Relaxed structures from a DFT study of an O vacancy near the interface of amorphous HfO2 on amorphous InGaZnO4

They can include metastable forms and reference structures, such as a clean host or a free molecule. Learned potentials proposed many of the starting structures, and made any amorphous part.

A reaction's end (Ga20H2Hf40In20O159Zn20), relaxed in r2SCAN:
261
Lattice="11 0 0 0 11 0 0 0 26.3517" pbc="T T T"
O 7.868 1.061 0.061
O 6.051 8.413 0.125
In 1.728 9.329 0.24
O 4.37 5.729 0.442
O 5.184 0.1 0.461
Ga 0.872 4.356 0.722
O 3.439 8.281 0.677
In 9.529 2.186 0.886
O 10.386 5.619 0.919
Zn 5.243 2.035 0.999
O 0.212 7.98 1.129
O 7.627 9.794 1.546
Zn 6.979 7.516 1.613
O 7.184 5.441 1.693
In 4.847 9.583 1.824
O 0.746 10.313 1.849
In 1.882 1.059 1.905
In 9.698 9.582 1.867
O 0.748 2.856 1.984
O 1.848 5.376 1.996
Zn 7.275 0.617 2.075
O 3.661 2.166 2.195
In 3.638 6.615 2.225
Ga 8.993 5.527 2.258
O 8.788 7.472 2.314
O 6.627 2.439 2.356
Ga 0.648 6.778 2.477
O 9.262 0.876 2.649
O 9.224 3.677 2.652
O 5.359 7.763 2.799
O 3.203 10.46 2.83
Zn 2.952 3.787 2.895
Zn 6.191 4.223 2.895
O 1.983 7.84 3.134
O 5.845 10.877 3.398
O 4.511 4.887 3.466
Ga 1.619 9.63 3.579
Zn 4.228 0.953 3.717
O 10.462 5.945 3.659
In 0.103 3.854 3.798
Zn 8.149 2.46 3.855
O 10.331 9.307 3.93
O 1.228 0.629 4.101
O 7.668 5.992 4.532
In 9.126 7.617 4.527
In 10.194 0.39 4.602
O 1.996 3.997 4.586
In 5.788 7.19 4.768
Ga 6.834 10.386 4.841
O 3.668 6.813 4.947
O 6.774 3.268 5.04
O 7.292 8.659 4.989
O 8.169 0.679 5.232
O 10.191 2.642 5.199
O 3.74 1.74 5.401
O 2.071 9.44 5.437
In 3.651 4.798 5.557
Ga 7.269 4.811 5.891
In 2.024 0.625 6.098
Zn 5.432 2.159 6.077
Ga 2.993 8.007 6.122
O 5.968 0.083 6.33
O 5.641 5.6 6.319
O 9.914 7.524 6.482
O 10.962 10.744 6.503
O 4.758 8.456 6.71
Zn 0.388 8.803 6.781
Ga 10.627 3.056 6.948
Ga 7.737 0.966 7.091
O 0.078 4.77 7.418
O 8.344 4.881 7.391
O 1.821 7.432 7.4
Ga 4.876 10.128 7.472
O 0.996 1.925 7.608
O 3.281 4.482 7.579
Ga 9.761 6.096 7.585
O 6.465 2.233 7.713
Zn 5.55 6.951 7.736
O 3.141 10.712 7.711
O 9.191 2.157 7.768
Zn 1.745 5.607 8.094
O 8.457 10.581 8.072
In 10.396 0.389 8.451
O 7.199 7.245 8.685
O 0.588 9.528 8.84
In 7.794 3.452 8.932
O 5.749 10.388 9.045
Zn 2.021 2.26 9.166
Ga 4.199 4.507 9.263
O 4.51 6.418 9.261
O 10.263 6.669 9.323
In 7.563 9.166 9.258
Ga 2.375 9.975 9.257
Zn 5.501 1.365 9.441
O 3.932 2.645 9.544
O 6.093 4.444 10.002
O 3.642 8.879 9.995
O 2.397 5.371 10.098
Ga 10.895 8.324 10.078
O 2.147 0.444 10.287
O 7.175 1.932 10.29
O 10.083 0.911 10.424
O 9.067 3.937 10.547
Ga 3.154 7.113 10.543
In 6.328 6.559 10.557
O 9.268 9.016 10.611
Ga 9.647 5.666 10.765
O 1.331 2.731 10.944
O 1.395 7.882 11.068
O 6.488 8.743 11.087
Ga 4.92 9.808 11.102
O 5.059 0.637 11.311
In 8.3 0.598 11.371
Zn 0.645 0.578 11.565
In 3.385 1.806 11.568
Ga 1.707 4.385 11.629
O 8.187 6.387 11.6
Zn 6.713 3.26 11.72
O 0.014 5.198 11.895
O 4.539 6.706 11.879
O 3.495 3.886 12.117
In 9.866 3.184 12.409
In 8.569 8.393 12.557
O 0.29 9.923 12.57
O 4.227 9.367 12.778
O 7.925 2.114 12.896
Ga 4.46 5.184 12.89
Ga 1.053 8.291 12.958
O 8.093 10.453 13.044
O 6.163 4.464 13.13
O 10.78 1.527 13.198
O 2.65 0.979 13.322
O 10.388 7.449 13.344
O 2.014 6.66 13.44
Zn 5.505 8.196 13.488
O 1.194 3.888 13.577
Zn 7.745 5.703 13.664
O 7.197 7.539 13.813
O 9.412 4.555 13.951
Zn 10.26 10.685 13.951
Hf 0.224 5.686 14.109
Zn 3.259 10.275 14.127
Hf 1.435 2.098 14.453
Hf 7.431 0.939 14.645
O 4.251 5.479 14.715
O 1.84 8.816 14.736
O 5.668 2.248 15.111
Hf 2.982 7.099 15.266
O 4.716 8.147 15.332
O 8.98 10.863 15.407
O 0.674 0.291 15.516
Hf 5.642 4.221 15.468
O 7.356 5.089 15.586
O 8.451 2.325 15.728
O 6.067 10.784 15.697
O 2.896 2.596 15.821
O 1.655 5.616 15.836
O 0.122 2.779 15.93
O 10.204 5.997 15.886
O 3.329 10.672 16.033
Hf 9.178 4.257 16.177
Hf 4.506 1.194 16.489
Hf 10.021 1.151 16.579
Hf 1.318 9.714 16.702
Hf 5.84 8.987 16.778
O 7.581 8.179 16.858
O 2.414 7.833 17.141
O 10.812 8.251 17.122
O 5.346 4.34 17.424
Hf 0.589 6.394 17.431
Hf 1.77 3.353 17.455
O 10.894 4.335 17.642
O 10.479 10.6 17.844
O 8.331 4.647 17.94
O 5.856 1.374 17.993
O 5.125 7.345 17.974
Hf 9.051 8.77 18.121
O 3.464 2.223 18.216
O 9.345 2.006 18.295
O 2.262 10.259 18.341
Hf 6.673 6.008 18.421
O 5.101 9.873 18.536
O 1.026 1.99 18.648
O 2.107 5.138 18.562
O 7.975 10.425 18.6
Hf 3.527 8.506 19.025
Hf 5.261 3.026 19.104
O 8.116 7.204 19.182
Hf 9.823 3.82 19.296
O 10.577 6.118 19.314
H 6.478 4.473 19.497
Hf 9.653 0.455 19.643
Hf 2.537 0.845 19.667
O 1.642 7.785 19.688
Hf 6.338 0.173 19.784
O 9.984 8.891 19.996
H 5.817 6.192 20.084
O 6.867 2.278 20.178
O 4.532 1.265 20.352
Hf 1.373 5.784 20.369
O 0.497 0.2 20.623
O 8.608 4.804 20.553
O 2.947 9.956 20.627
O 4.423 3.926 20.748
O 0.41 4.054 20.727
O 4.153 7.668 20.74
O 9.668 2.236 20.766
Hf 9.262 6.735 20.911
O 8.149 0.12 20.962
Hf 0.779 9.134 21.046
O 2.281 2.089 21.337
O 5.975 9.928 21.472
Hf 7.473 3.498 21.67
Hf 4.63 5.816 21.735
O 0.163 7.038 21.756
Hf 0.377 2.253 21.852
O 7.88 7.838 21.86
O 2.513 5.915 22.008
Hf 4.12 2.361 22.298
O 6.518 5.209 22.268
Hf 4.14 9.26 22.267
Hf 7.905 9.772 22.43
O 2.06 8.703 22.626
O 10.069 9.54 22.596
O 4.008 0.264 22.831
O 6.129 2.417 22.873
O 8.994 5.718 22.88
O 5.087 7.407 23.12
O 8.647 2.955 23.229
O 4.121 4.301 23.218
O 0.612 0.827 23.444
O 0.375 3.401 23.51
Hf 1.503 6.977 23.47
Hf 7.271 6.717 23.562
O 8.523 0.133 24.027
O 7.274 8.745 24.151
O 3.252 2.143 24.285
Hf 9.679 4.431 24.331
Hf 10.405 10.431 24.382
O 3.957 9.291 24.514
O 6.121 0.302 24.555
Hf 7.294 2.005 24.573
O 0.09 6.026 24.631
O 2.953 6.361 24.695
Hf 4.121 0.269 24.866
O 5.885 5.839 24.885
O 0.604 8.632 24.899
Hf 1.194 2.083 24.995
Hf 4.005 4.355 25.195
O 8.477 6.323 25.294
Hf 4.579 7.432 25.335
O 8.246 3.592 25.62
O 5.564 3.058 25.717
Hf 7.267 10.034 25.802
O 10.79 0.833 25.919
O 10.744 3.373 25.92
Hf 10.142 7.28 25.89
O 9.302 9.266 25.924
O 2.262 3.7 26.018
O 2.376 0.401 26.108
Zn 6.896 4.866 26.232
